Relaxed structures from a DFT study of interstitial H in amorphous In-Zn oxide (In:Zn = 1:5)

They can include metastable forms and reference structures, such as a clean host or a free molecule. Learned potentials proposed many of the starting structures, and made any amorphous part.

A periodic cell (HIn12O78Zn60, charge +1), relaxed in r2SCAN:
151
Lattice="12.2446 0 0 0 12.2446 0 0 0 12.2446" pbc="T T T"
Zn 3.723 5.969 0.03
O 9.164 11.121 0.136
O 5.818 11.184 0.401
In 9.57 6.18 0.54
Zn 7.376 10.187 0.488
Zn 7.709 3.255 0.683
O 3.904 7.9 0.761
In 5.943 1.014 0.941
Zn 11.88 1.624 0.868
O 5.709 3.184 1.005
O 0.62 6.912 1.001
O 0.793 0.074 1.177
O 10.038 8.105 1.179
O 1.01 3.013 1.273
Zn 3.984 11.095 1.267
O 3.917 0.83 1.636
Zn 0.317 4.958 1.634
In 5.736 6.815 1.617
Zn 2.202 7.881 1.648
Zn 11.804 8.623 1.565
O 1.277 9.634 1.613
Zn 2.157 1.528 1.86
O 7.826 6.368 1.906
O 10.398 1.192 1.997
O 4.069 5.385 2.023
O 10.595 5.082 2.092
In 9.611 11.389 2.188
Zn 8.532 8.178 2.43
O 7.935 10.03 2.37
O 8.278 3.17 2.541
Zn 10.21 3.176 2.471
Zn 4.997 3.731 2.756
O 11.105 10.056 2.91
O 6.317 0.637 3.057
O 4.487 10.63 3.075
In 0.772 11.122 3.112
Zn 6.468 10.897 3.249
Zn 8.095 5.003 3.304
Zn 2.749 5.692 3.514
O 2.576 7.66 3.532
O 5.715 7.754 3.47
O 2.213 0.411 3.602
O 0.883 5.106 3.57
Zn 7.777 1.699 3.778
Zn 4.092 8.872 3.762
In 4.293 0.521 3.883
Zn 11.049 5.804 3.913
O 8.985 0.11 4.002
O 6.29 4.646 4.033
Zn 10.669 1.084 4.071
O 4.145 2.635 4.138
O 11.088 2.943 4.227
O 8.906 7.953 4.327
Zn 10.516 9.004 4.487
O 11.997 12.203 4.666
Zn 5.474 6.246 4.757
Zn 1.204 8.144 4.766
Zn 7.092 8.484 4.809
Zn 0.483 3.809 4.93
O 9.345 5.126 4.861
O 11.642 7.393 4.871
O 1.271 10.071 4.998
O 6.955 10.36 5.05
Zn 1.429 0.813 5.261
O 3.721 5.502 5.321
Zn 8.663 11.224 5.543
O 8.003 2.506 5.565
Zn 9.857 3.381 5.707
O 4.116 8.85 5.731
Zn 6.865 4.052 5.752
Zn 8.85 6.693 5.896
O 1.628 2.624 5.976
In 3.611 3.43 5.991
O 6.862 6.946 6.004
O 4.271 11.805 5.987
O 10.196 10.114 6.06
Zn 2.837 10.351 6.089
Zn 12.022 10.861 6.216
Zn 5.502 10.203 6.28
O 11.775 4.679 6.497
Zn 3.464 7.12 6.461
O 1.571 7.633 6.67
Zn 7.088 1.468 6.985
O 5.248 2.277 7.024
In 11.97 6.65 6.953
O 0.928 0.007 7.067
O 10.595 2.234 7.196
O 8.141 12.064 7.194
Zn 0.249 1.79 7.275
O 6.753 4.721 7.533
O 9.955 7.21 7.494
Zn 4.679 0.461 7.754
O 6.281 9.214 7.769
Zn 10.017 9.193 7.774
Zn 6.343 6.87 7.869
Zn 9.448 0.994 8.106
O 3.361 4.144 8.089
O 11.969 9.705 8.119
O 2.873 10.036 8.121
Zn 11.347 3.904 8.209
O 4.195 7.023 8.301
Zn 5.277 3.748 8.423
Zn 7.396 10.656 8.462
Zn 8.167 3.961 8.574
In 1.426 8.585 8.635
Zn 4.533 9.008 8.579
Zn 1.984 11.719 8.584
O 7.909 2.093 8.743
O 3.207 0.909 8.927
O 0.516 2.747 9.01
O 0.755 6.539 8.954
Zn 2.502 2.727 9.082
Zn 2.811 5.796 9.093
O 6.026 11.963 9.071
O 9.856 4.576 9.207
Zn 9.392 6.556 9.307
O 9.043 9.857 9.331
O 7.407 6.625 9.528
H 9.503 11.296 9.527
Zn 11.578 10.812 9.64
O 10.051 12.168 9.652
Zn 12.155 1.402 10.229
Zn 6.688 1.568 10.152
O 5.907 3.635 10.22
O 0.858 12.005 10.217
O 5.088 9.247 10.429
O 1.708 8.574 10.737
Zn 5.356 11.217 10.728
Zn 6.927 5.155 10.835
Zn 6.414 7.869 10.751
Zn 3.202 0.654 10.942
O 10.392 7.091 10.899
Zn 10.35 3.865 11.013
O 2.403 5.521 11.015
O 2.762 2.614 11.086
In 0.411 6.734 11.094
O 5.083 1.119 11.208
O 11.564 9.867 11.342
O 10.825 1.989 11.436
Zn 3.483 8.933 11.418
In 9.649 9.119 11.371
Zn 9.373 0.623 11.549
Zn 4.611 3.082 11.594
Zn 1.416 3.818 11.679
O 11.957 4.761 11.67
O 3.152 11.027 11.737
O 8.617 4.575 11.801
O 5.667 6.248 11.835
O 7.711 1.525 11.953
O 7.741 8.491 11.963
In 1.071 10.728 12.02

A periodic cell (HIn12O78Zn60, charge +1), relaxed in HSE06:
151
Lattice="12.2446 0 0 0 12.2446 0 0 0 12.2446" pbc="T T T"
Zn 3.716 6.006 0.028
O 9.188 11.131 0.148
O 5.825 11.191 0.398
In 9.563 6.188 0.544
Zn 7.398 10.214 0.488
Zn 7.701 3.249 0.68
O 3.89 7.908 0.766
In 5.932 1.014 0.938
Zn 11.884 1.636 0.872
O 5.704 3.173 1.004
O 0.618 6.929 0.983
O 0.789 0.084 1.194
O 10.027 8.103 1.171
O 1.015 3.02 1.276
Zn 3.996 11.103 1.267
Zn 11.795 8.652 1.51
O 3.919 0.833 1.639
Zn 0.303 4.977 1.631
In 5.719 6.802 1.63
O 1.277 9.658 1.614
Zn 2.186 7.9 1.656
Zn 2.154 1.523 1.872
O 7.811 6.381 1.895
O 10.396 1.197 1.991
O 4.07 5.388 2.031
O 10.585 5.094 2.088
In 9.619 11.389 2.191
Zn 8.527 8.186 2.424
O 7.942 10.043 2.365
O 8.276 3.175 2.536
Zn 10.201 3.187 2.481
Zn 4.996 3.728 2.76
O 11.107 10.063 2.9
O 6.31 0.639 3.049
O 4.494 10.632 3.078
In 0.774 11.118 3.119
Zn 6.474 10.902 3.25
Zn 8.091 5.011 3.292
Zn 2.745 5.699 3.525
O 2.568 7.664 3.533
O 5.715 7.749 3.466
O 2.227 0.392 3.603
O 0.876 5.109 3.567
Zn 7.782 1.694 3.764
Zn 4.096 8.87 3.763
In 4.297 0.518 3.874
Zn 11.047 5.804 3.918
O 8.995 0.109 3.992
Zn 10.686 1.079 4.047
O 6.293 4.651 4.031
O 4.152 2.623 4.15
O 11.085 2.942 4.226
O 8.904 7.958 4.32
Zn 10.518 9.002 4.481
O 12.013 12.208 4.651
Zn 5.479 6.245 4.756
Zn 1.2 8.145 4.775
Zn 7.091 8.476 4.814
Zn 0.479 3.809 4.929
O 9.337 5.126 4.861
O 11.639 7.391 4.883
O 1.271 10.072 4.998
O 6.961 10.352 5.044
Zn 1.449 0.8 5.261
O 3.727 5.49 5.327
Zn 8.666 11.224 5.538
O 8.001 2.501 5.556
Zn 9.853 3.371 5.695
Zn 6.888 4.057 5.742
O 4.119 8.843 5.73
Zn 8.859 6.702 5.891
O 1.637 2.621 5.958
In 3.613 3.42 5.992
O 6.866 6.94 6.012
O 4.265 11.806 5.984
O 10.208 10.117 6.055
Zn 2.841 10.337 6.096
Zn 12.026 10.869 6.206
Zn 5.502 10.214 6.266
O 11.783 4.684 6.501
Zn 3.457 7.116 6.463
O 1.563 7.622 6.676
Zn 7.092 1.475 6.984
O 5.238 2.265 7.027
In 11.972 6.644 6.953
O 0.924 0.01 7.061
O 10.594 2.235 7.191
O 8.146 12.067 7.186
Zn 0.25 1.798 7.254
O 6.755 4.707 7.529
O 9.969 7.209 7.496
Zn 4.665 0.458 7.762
O 6.274 9.249 7.766
Zn 10.042 9.192 7.771
Zn 6.332 6.824 7.871
Zn 9.444 0.994 8.105
O 3.358 4.123 8.087
O 11.98 9.702 8.144
O 2.86 10.019 8.123
Zn 11.337 3.896 8.203
O 4.2 7.008 8.295
Zn 5.278 3.735 8.419
Zn 7.406 10.667 8.46
Zn 8.159 3.95 8.591
In 1.422 8.573 8.632
Zn 4.537 8.996 8.571
Zn 1.959 11.703 8.587
O 7.907 2.087 8.741
O 3.188 0.886 8.931
O 0.751 6.532 8.948
O 0.503 2.727 8.999
Zn 2.488 2.709 9.083
Zn 2.806 5.78 9.088
O 6.036 11.975 9.082
O 9.851 4.57 9.211
Zn 9.392 6.55 9.312
O 9.08 9.877 9.335
O 7.401 6.619 9.532
H 9.53 11.316 9.53
Zn 11.57 10.776 9.681
O 10.071 12.183 9.657
Zn 12.117 1.38 10.2
Zn 6.691 1.549 10.155
O 5.92 3.639 10.215
O 0.84 11.99 10.228
O 5.07 9.242 10.425
O 1.705 8.54 10.714
Zn 5.355 11.204 10.726
Zn 6.412 7.877 10.758
Zn 3.201 0.656 10.939
Zn 6.916 5.168 10.855
O 10.392 7.093 10.905
Zn 10.357 3.879 11.023
O 2.411 5.516 11.016
O 2.764 2.614 11.08
In 0.42 6.726 11.086
O 5.078 1.111 11.213
O 10.832 1.997 11.442
Zn 3.463 8.943 11.418
In 9.653 9.116 11.369
O 11.573 9.855 11.403
Zn 9.378 0.638 11.573
Zn 4.622 3.066 11.578
Zn 1.431 3.822 11.694
O 11.968 4.77 11.674
O 3.135 11.026 11.745
O 8.619 4.586 11.815
O 5.664 6.267 11.854
O 7.747 8.53 11.934
O 7.701 1.517 11.959
In 1.066 10.765 12.042

A periodic cell (HIn12O78Zn60, charge +1), relaxed in r2SCAN:
151
Lattice="12.2446 0 0 0 12.2446 0 0 0 12.2446" pbc="T T T"
Zn 3.633 5.93 0.101
O 9.18 11.118 0.096
Zn 7.377 10.239 0.445
O 5.779 11.167 0.412
Zn 7.712 3.18 0.64
In 9.532 6.153 0.561
O 3.871 7.864 0.753
In 5.886 0.993 0.917
Zn 11.874 1.63 0.896
O 5.698 3.164 0.98
O 0.646 6.883 1.03
O 0.753 0.074 1.248
O 10.021 8.097 1.194
O 1.029 3.014 1.265
Zn 3.936 11.071 1.292
Zn 0.342 4.921 1.62
In 5.682 6.779 1.645
Zn 11.788 8.583 1.607
O 1.215 9.63 1.585
O 3.889 0.814 1.655
Zn 2.192 7.922 1.685
Zn 2.141 1.526 1.891
O 7.78 6.353 1.89
O 10.389 1.165 2.028
O 10.604 5.042 2.039
O 4.03 5.35 2.034
In 9.593 11.402 2.165
O 7.916 10.043 2.339
Zn 10.194 3.143 2.442
Zn 8.473 8.183 2.388
O 8.259 3.154 2.501
Zn 4.99 3.689 2.743
O 11.08 10.066 2.892
O 6.294 0.638 3.039
O 4.471 10.621 3.093
In 0.744 11.119 3.127
Zn 6.454 10.905 3.229
Zn 8.062 4.971 3.279
Zn 2.72 5.679 3.535
O 5.678 7.74 3.475
O 2.201 0.397 3.626
O 0.866 5.078 3.573
O 2.585 7.651 3.555
Zn 7.764 1.688 3.75
Zn 4.083 8.885 3.819
In 4.282 0.507 3.892
Zn 11.059 5.76 3.855
O 8.955 0.098 3.995
O 6.269 4.626 4.037
Zn 10.65 1.06 4.087
O 4.121 2.625 4.129
O 11.092 2.922 4.185
O 8.878 7.913 4.273
Zn 10.472 8.986 4.422
O 11.981 12.193 4.7
O 9.354 5.101 4.793
Zn 5.444 6.224 4.759
O 11.657 7.399 4.758
Zn 1.223 8.163 4.784
Zn 7.085 8.491 4.752
Zn 0.493 3.739 4.907
O 1.267 10.068 5.01
O 6.929 10.354 5.037
Zn 1.436 0.787 5.292
O 3.697 5.495 5.337
O 8.01 2.498 5.529
Zn 8.634 11.224 5.535
Zn 9.866 3.366 5.669
Zn 6.853 4.019 5.762
Zn 8.782 6.627 5.831
O 4.088 8.849 5.787
O 1.637 2.607 6
In 3.616 3.412 5.993
O 6.831 6.968 5.963
O 10.145 10.078 5.987
O 4.279 11.788 5.991
Zn 2.809 10.38 6.143
Zn 11.982 10.848 6.226
Zn 5.508 10.196 6.3
O 11.759 4.641 6.439
Zn 3.43 7.107 6.484
O 1.542 7.58 6.728
In 11.925 6.625 6.775
Zn 7.14 1.442 6.959
O 5.305 2.268 6.96
O 10.584 2.216 7.14
O 0.95 12.213 7.071
O 8.166 12.036 7.216
Zn 0.217 1.712 7.291
O 9.901 7.152 7.383
O 6.829 4.75 7.531
Zn 4.708 0.454 7.741
Zn 9.945 9.114 7.652
Zn 6.293 7.049 7.793
O 6.263 9.236 7.823
Zn 9.45 0.985 8.138
O 3.457 4.11 8.098
O 11.864 9.793 8.051
Zn 11.402 3.84 8.154
O 2.764 10.007 8.15
O 4.285 7.042 8.282
Zn 5.395 3.671 8.382
Zn 7.474 10.653 8.546
Zn 8.244 3.979 8.552
In 1.219 8.603 8.63
Zn 4.457 9.081 8.583
O 7.887 2.117 8.727
Zn 1.913 11.718 8.662
O 3.221 0.902 8.846
O 0.065 6.741 8.948
O 0.508 2.701 9.009
Zn 2.484 2.697 9.03
O 6.059 11.953 9.092
O 9.938 4.534 9.203
Zn 3.321 5.705 9.25
Zn 10.304 6.47 9.203
O 9.104 9.725 9.309
Zn 11.015 10.751 9.52
O 7.177 6.749 9.573
H 8.009 7.242 9.597
O 10.341 0.267 9.668
Zn 6.657 1.509 10.126
Zn 11.962 1.313 10.156
O 5.898 3.648 10.218
O 4.968 9.292 10.436
O 1.097 12.216 10.398
O 1.707 8.412 10.647
Zn 5.253 11.254 10.74
Zn 3.037 0.658 10.904
Zn 6.91 5.131 10.904
O 2.436 5.538 10.929
O 2.777 2.668 11.035
Zn 10.363 3.859 11.034
O 10.341 7.062 11.006
Zn 6.176 7.921 10.956
In 0.462 6.724 11.123
O 4.985 1.075 11.184
O 11.562 9.867 11.181
Zn 9.383 0.627 11.449
In 9.643 9.09 11.412
Zn 3.368 8.957 11.452
O 10.812 2.064 11.563
Zn 4.596 3.056 11.567
Zn 1.364 3.744 11.607
O 11.999 4.773 11.627
O 8.591 4.556 11.782
O 3.084 10.941 11.813
O 7.673 1.461 11.908
O 5.607 6.209 11.853
O 7.691 8.501 11.954
In 0.958 10.809 12.007

A periodic cell (HIn12O78Zn60, charge +1), relaxed in HSE06:
151
Lattice="12.2446 0 0 0 12.2446 0 0 0 12.2446" pbc="T T T"
Zn 3.63 5.966 0.099
O 9.204 11.125 0.108
Zn 7.4 10.264 0.448
O 5.788 11.174 0.411
Zn 7.702 3.177 0.633
In 9.523 6.16 0.56
O 3.858 7.875 0.761
In 5.878 0.992 0.913
Zn 11.874 1.636 0.898
O 5.691 3.15 0.978
O 0.645 6.896 1.013
O 10.015 8.094 1.181
O 0.745 0.077 1.265
O 1.03 3.017 1.269
Zn 3.949 11.079 1.291
Zn 0.325 4.934 1.619
Zn 11.782 8.597 1.574
O 1.209 9.646 1.588
O 3.892 0.817 1.658
In 5.669 6.762 1.661
Zn 2.178 7.936 1.693
Zn 2.136 1.514 1.901
O 7.769 6.366 1.877
O 10.384 1.168 2.022
O 10.588 5.054 2.038
O 4.03 5.353 2.04
In 9.603 11.4 2.167
O 7.923 10.053 2.337
Zn 8.477 8.192 2.376
O 8.255 3.157 2.494
Zn 10.182 3.151 2.454
Zn 4.989 3.686 2.746
O 11.079 10.066 2.887
O 6.288 0.637 3.032
O 4.478 10.619 3.096
In 0.744 11.111 3.133
Zn 6.46 10.908 3.233
Zn 8.062 4.979 3.262
Zn 2.717 5.684 3.546
O 5.675 7.731 3.472
O 2.215 0.373 3.625
O 0.861 5.08 3.568
O 2.575 7.654 3.558
Zn 7.769 1.679 3.735
Zn 4.085 8.879 3.818
In 4.286 0.502 3.882
Zn 11.05 5.758 3.864
O 8.964 0.092 3.985
O 6.273 4.636 4.031
Zn 10.664 1.053 4.065
O 4.133 2.611 4.141
O 11.09 2.921 4.184
O 8.88 7.912 4.262
Zn 10.474 8.983 4.425
Zn 7.087 8.477 4.741
O 11.996 12.196 4.684
O 9.338 5.098 4.8
Zn 5.448 6.222 4.768
O 11.652 7.393 4.773
Zn 1.217 8.16 4.795
Zn 0.49 3.744 4.905
O 1.264 10.065 5.01
O 6.935 10.338 5.035
Zn 1.451 0.778 5.286
O 3.701 5.484 5.345
O 8.013 2.485 5.517
Zn 8.637 11.222 5.531
Zn 9.866 3.353 5.662
Zn 6.903 4.035 5.74
Zn 8.79 6.639 5.832
O 4.086 8.838 5.785
O 1.65 2.606 5.978
In 3.625 3.4 5.993
O 6.835 6.969 5.973
O 10.157 10.081 5.987
O 4.274 11.782 5.989
Zn 2.811 10.365 6.147
Zn 11.987 10.855 6.221
Zn 5.503 10.194 6.282
O 11.767 4.647 6.442
Zn 3.419 7.1 6.492
O 1.529 7.57 6.738
In 11.922 6.619 6.779
Zn 7.144 1.453 6.957
O 5.293 2.248 6.968
O 10.585 2.219 7.142
O 0.944 12.221 7.061
O 8.167 12.039 7.207
Zn 0.225 1.727 7.272
O 9.915 7.16 7.383
O 6.859 4.728 7.516
Zn 4.692 0.45 7.747
Zn 9.974 9.121 7.659
Zn 6.288 7.109 7.798
O 6.242 9.252 7.827
Zn 9.45 0.981 8.139
O 3.467 4.094 8.093
O 11.875 9.805 8.073
Zn 11.401 3.838 8.152
O 2.744 9.997 8.15
O 4.276 7.04 8.284
Zn 5.416 3.673 8.364
Zn 7.477 10.66 8.537
Zn 8.256 3.96 8.556
In 1.207 8.595 8.627
Zn 4.436 9.078 8.594
O 7.886 2.107 8.727
Zn 1.888 11.711 8.659
O 3.205 0.881 8.853
O 0.061 6.735 8.946
O 0.511 2.695 8.993
Zn 2.488 2.687 9.034
O 6.063 11.953 9.097
O 9.945 4.53 9.207
Zn 3.322 5.686 9.243
Zn 10.308 6.463 9.206
O 9.117 9.729 9.31
O 7.162 6.755 9.576
H 7.991 7.242 9.617
Zn 11.02 10.752 9.552
O 10.339 0.268 9.671
Zn 11.955 1.319 10.143
Zn 6.662 1.492 10.129
O 5.899 3.658 10.21
O 4.95 9.292 10.441
O 1.076 12.205 10.401
O 1.716 8.368 10.617
Zn 5.258 11.248 10.742
Zn 3.028 0.654 10.901
Zn 6.892 5.144 10.913
O 2.447 5.524 10.933
O 2.777 2.659 11.032
Zn 10.368 3.872 11.046
O 10.331 7.061 11.008
Zn 6.173 7.936 10.97
In 0.472 6.71 11.116
O 4.982 1.061 11.186
O 11.567 9.864 11.219
In 9.646 9.087 11.405
Zn 9.391 0.636 11.461
Zn 4.606 3.035 11.547
Zn 3.346 8.967 11.455
O 10.822 2.071 11.562
Zn 1.382 3.747 11.629
O 12.009 4.781 11.634
O 8.585 4.568 11.789
O 3.061 10.941 11.824
O 7.667 1.454 11.913
O 5.605 6.23 11.875
O 7.698 8.536 11.93
In 0.947 10.838 12.027

A periodic cell (HIn12O78Zn60, charge -1), relaxed in r2SCAN:
151
Lattice="12.2446 0 0 0 12.2446 0 0 0 12.2446" pbc="T T T"
Zn 3.727 5.94 0.018
O 9.151 11.145 0.123
O 5.805 11.187 0.44
In 9.587 6.144 0.545
Zn 7.377 10.228 0.47
Zn 7.711 3.22 0.626
O 3.906 7.841 0.771
In 5.909 1.007 0.93
Zn 11.906 1.567 0.875
O 5.712 3.168 0.994
O 0.61 6.906 1.053
O 0.817 0.034 1.214
O 10.052 8.083 1.181
O 1.021 2.988 1.298
Zn 3.958 11.069 1.303
Zn 0.32 4.935 1.643
In 5.727 6.774 1.622
Zn 11.811 8.601 1.615
O 1.269 9.623 1.602
O 3.911 0.811 1.682
Zn 2.205 7.883 1.658
Zn 2.154 1.513 1.895
O 7.821 6.343 1.885
O 4.073 5.351 2.037
O 10.443 1.151 2.057
O 10.585 5.042 2.102
In 9.612 11.398 2.174
Zn 8.505 8.172 2.376
O 7.938 10.032 2.362
O 8.28 3.14 2.497
Zn 10.22 3.12 2.456
Zn 5.011 3.709 2.76
O 11.103 10.057 2.891
O 6.312 0.626 3.055
O 4.484 10.609 3.106
In 0.773 11.124 3.112
Zn 6.466 10.889 3.244
Zn 8.099 4.972 3.272
Zn 2.76 5.682 3.535
O 2.587 7.647 3.539
O 5.701 7.718 3.475
O 2.218 0.415 3.646
O 0.907 5.066 3.569
Zn 7.787 1.672 3.755
Zn 4.099 8.854 3.815
In 4.297 0.516 3.908
Zn 11.041 5.769 3.904
O 8.977 0.078 4.011
O 6.296 4.648 4.028
Zn 10.668 1.048 4.118
O 4.155 2.638 4.153
O 11.1 2.917 4.216
O 8.91 7.897 4.264
Zn 10.497 8.982 4.449
Zn 1.177 8.154 4.727
O 12.009 12.176 4.692
O 9.332 5.088 4.846
Zn 5.456 6.225 4.817
O 11.629 7.372 4.799
Zn 7.111 8.445 4.764
Zn 0.512 3.752 4.915
O 1.31 10.075 4.986
O 6.951 10.32 5.041
Zn 1.433 0.763 5.319
O 3.705 5.508 5.375
O 8.017 2.471 5.526
Zn 8.665 11.174 5.554
Zn 9.872 3.362 5.699
Zn 6.939 4.069 5.731
O 4.131 8.833 5.785
Zn 8.863 6.669 5.88
O 1.653 2.591 6.001
In 3.629 3.411 6.022
O 6.842 6.928 6
O 10.242 10.113 5.996
O 4.287 11.809 5.99
Zn 2.839 10.345 6.139
Zn 5.51 10.224 6.283
Zn 12.045 10.797 6.266
O 11.834 4.631 6.468
Zn 3.409 7.12 6.529
O 1.505 7.647 6.604
In 12.004 6.606 6.923
Zn 7.125 1.482 6.985
O 5.267 2.274 7.025
H 8.314 8.637 7.068
O 0.877 12.238 7.115
O 10.57 2.251 7.181
O 8.149 12.043 7.194
Zn 0.215 1.783 7.298
O 6.912 4.62 7.523
O 10.039 6.987 7.487
Zn 9.873 9.044 7.638
Zn 4.702 0.463 7.772
Zn 7.078 7.632 7.809
O 6.163 9.391 7.907
Zn 9.48 0.932 8.126
O 3.403 4.176 8.115
O 11.915 9.591 8.098
O 2.804 10.117 8.143
Zn 11.396 3.916 8.204
Zn 5.356 3.806 8.383
O 3.513 7.322 8.478
Zn 8.281 3.86 8.563
In 1.462 8.526 8.64
Zn 7.51 10.73 8.597
Zn 4.434 9.044 8.664
Zn 1.9 11.755 8.672
O 7.923 2.018 8.769
O 3.21 0.941 8.855
O 0.507 2.733 9.034
O 0.664 6.479 8.974
Zn 2.493 2.73 9.069
Zn 2.626 5.72 9.132
O 6.044 11.973 9.145
O 9.917 4.52 9.259
Zn 9.49 6.494 9.326
O 9.133 9.817 9.375
O 7.487 6.732 9.52
Zn 11.075 10.68 9.479
O 10.413 0.228 9.637
Zn 6.638 1.514 10.148
Zn 11.992 1.297 10.154
O 5.929 3.627 10.207
O 1.145 12.224 10.434
O 5.077 9.225 10.494
Zn 6.946 5.18 10.74
Zn 6.41 7.866 10.799
O 1.641 8.576 10.786
Zn 5.234 11.222 10.772
Zn 3.046 0.685 10.921
O 10.404 7.076 10.94
O 2.781 2.698 11.066
Zn 10.369 3.83 11.059
O 2.338 5.526 11.081
In 0.395 6.741 11.13
O 4.978 1.096 11.222
O 11.513 9.96 11.257
Zn 9.393 0.601 11.413
Zn 3.442 8.893 11.444
In 9.644 9.103 11.407
O 10.822 2.025 11.565
Zn 4.616 3.087 11.565
Zn 1.377 3.79 11.694
O 11.94 4.774 11.746
O 8.598 4.579 11.777
O 5.674 6.214 11.818
O 3.182 10.925 11.788
O 7.694 1.477 11.918
O 7.728 8.491 12.026
In 1.046 10.707 11.96

A periodic cell (HIn12O78Zn60, charge -1), relaxed in HSE06:
151
Lattice="12.2446 0 0 0 12.2446 0 0 0 12.2446" pbc="T T T"
Zn 3.719 5.972 0.02
O 9.177 11.155 0.136
O 5.812 11.192 0.436
In 9.579 6.152 0.549
Zn 7.404 10.259 0.471
Zn 7.703 3.214 0.624
O 3.893 7.848 0.781
In 5.901 1.004 0.926
Zn 11.908 1.572 0.878
O 5.706 3.153 0.994
O 0.605 6.92 1.04
O 0.812 0.035 1.224
O 10.043 8.081 1.172
O 1.025 2.988 1.301
Zn 3.97 11.079 1.301
Zn 0.304 4.949 1.643
In 5.711 6.762 1.636
Zn 11.802 8.619 1.579
O 1.264 9.639 1.602
O 3.915 0.815 1.684
Zn 2.19 7.896 1.667
Zn 2.15 1.499 1.903
O 7.806 6.357 1.874
O 4.075 5.353 2.045
O 10.439 1.157 2.052
O 10.571 5.054 2.102
In 9.621 11.4 2.177
Zn 8.501 8.184 2.364
O 7.946 10.046 2.361
O 8.277 3.145 2.494
Zn 10.209 3.129 2.47
Zn 5.012 3.705 2.765
O 11.103 10.062 2.883
O 6.306 0.627 3.049
O 4.49 10.609 3.107
In 0.775 11.118 3.115
Zn 6.471 10.892 3.247
Zn 8.095 4.982 3.26
Zn 2.756 5.687 3.546
O 2.579 7.649 3.542
O 5.704 7.716 3.47
O 2.232 0.392 3.643
O 0.901 5.069 3.565
Zn 7.789 1.668 3.746
Zn 4.103 8.85 3.812
In 4.301 0.511 3.9
Zn 11.031 5.773 3.91
O 8.984 0.078 4.003
O 6.299 4.653 4.026
Zn 10.682 1.042 4.099
O 4.163 2.623 4.166
O 11.096 2.916 4.219
O 8.914 7.898 4.249
Zn 10.5 8.983 4.448
Zn 1.175 8.152 4.741
O 12.024 12.179 4.674
Zn 5.46 6.225 4.812
O 11.625 7.37 4.813
Zn 7.12 8.434 4.769
Zn 0.506 3.76 4.917
O 9.318 5.09 4.851
O 1.31 10.074 4.984
O 6.954 10.309 5.038
Zn 1.445 0.759 5.31
O 3.712 5.496 5.38
O 8.016 2.468 5.519
Zn 8.666 11.173 5.55
Zn 9.868 3.353 5.691
Zn 6.98 4.09 5.721
O 4.13 8.824 5.781
Zn 8.877 6.687 5.879
O 1.662 2.593 5.981
In 3.634 3.401 6.023
O 6.848 6.916 6
O 10.253 10.118 5.991
O 4.287 11.803 5.986
Zn 2.843 10.331 6.142
Zn 5.51 10.217 6.272
Zn 12.055 10.801 6.262
O 11.837 4.639 6.476
Zn 3.398 7.116 6.531
O 1.494 7.639 6.615
In 12.002 6.603 6.93
Zn 7.127 1.494 6.985
O 5.255 2.263 7.033
H 8.315 8.641 7.038
O 0.878 0.004 7.102
O 10.571 2.255 7.181
O 8.151 12.046 7.187
Zn 0.221 1.794 7.281
O 6.92 4.605 7.52
O 10.051 6.996 7.495
Zn 9.891 9.052 7.638
Zn 4.689 0.458 7.776
Zn 7.076 7.633 7.809
O 6.154 9.387 7.904
Zn 9.48 0.93 8.128
O 3.401 4.163 8.111
O 11.934 9.607 8.114
O 2.792 10.104 8.143
Zn 11.385 3.909 8.205
Zn 5.36 3.805 8.379
O 3.509 7.313 8.475
Zn 8.277 3.847 8.574
In 1.457 8.518 8.644
Zn 7.511 10.723 8.574
Zn 4.424 9.037 8.662
Zn 1.883 11.745 8.665
O 7.922 2.009 8.769
O 3.197 0.922 8.861
O 0.505 2.724 9.02
O 0.659 6.479 8.977
Zn 2.491 2.719 9.069
Zn 2.623 5.718 9.133
O 6.048 11.968 9.144
O 9.911 4.517 9.265
Zn 9.486 6.49 9.333
O 9.145 9.809 9.376
O 7.481 6.735 9.525
Zn 11.079 10.673 9.508
O 10.408 0.224 9.639
Zn 11.985 1.295 10.142
Zn 6.644 1.497 10.151
O 5.938 3.635 10.204
O 1.127 12.208 10.432
O 5.059 9.223 10.492
Zn 6.934 5.195 10.76
Zn 6.409 7.879 10.811
O 1.637 8.553 10.775
Zn 5.24 11.214 10.771
Zn 3.038 0.68 10.915
O 10.405 7.071 10.95
O 2.782 2.689 11.062
Zn 10.377 3.845 11.07
O 2.344 5.518 11.084
In 0.399 6.734 11.128
O 4.977 1.081 11.222
O 11.517 9.948 11.291
Zn 9.402 0.61 11.424
In 9.648 9.096 11.401
Zn 4.628 3.063 11.548
Zn 3.426 8.904 11.451
O 10.833 2.032 11.561
Zn 1.394 3.791 11.712
O 8.599 4.588 11.792
O 11.951 4.782 11.754
O 5.671 6.234 11.838
O 3.163 10.927 11.797
O 7.688 1.469 11.923
O 7.736 8.527 12.006
In 1.038 10.726 11.973
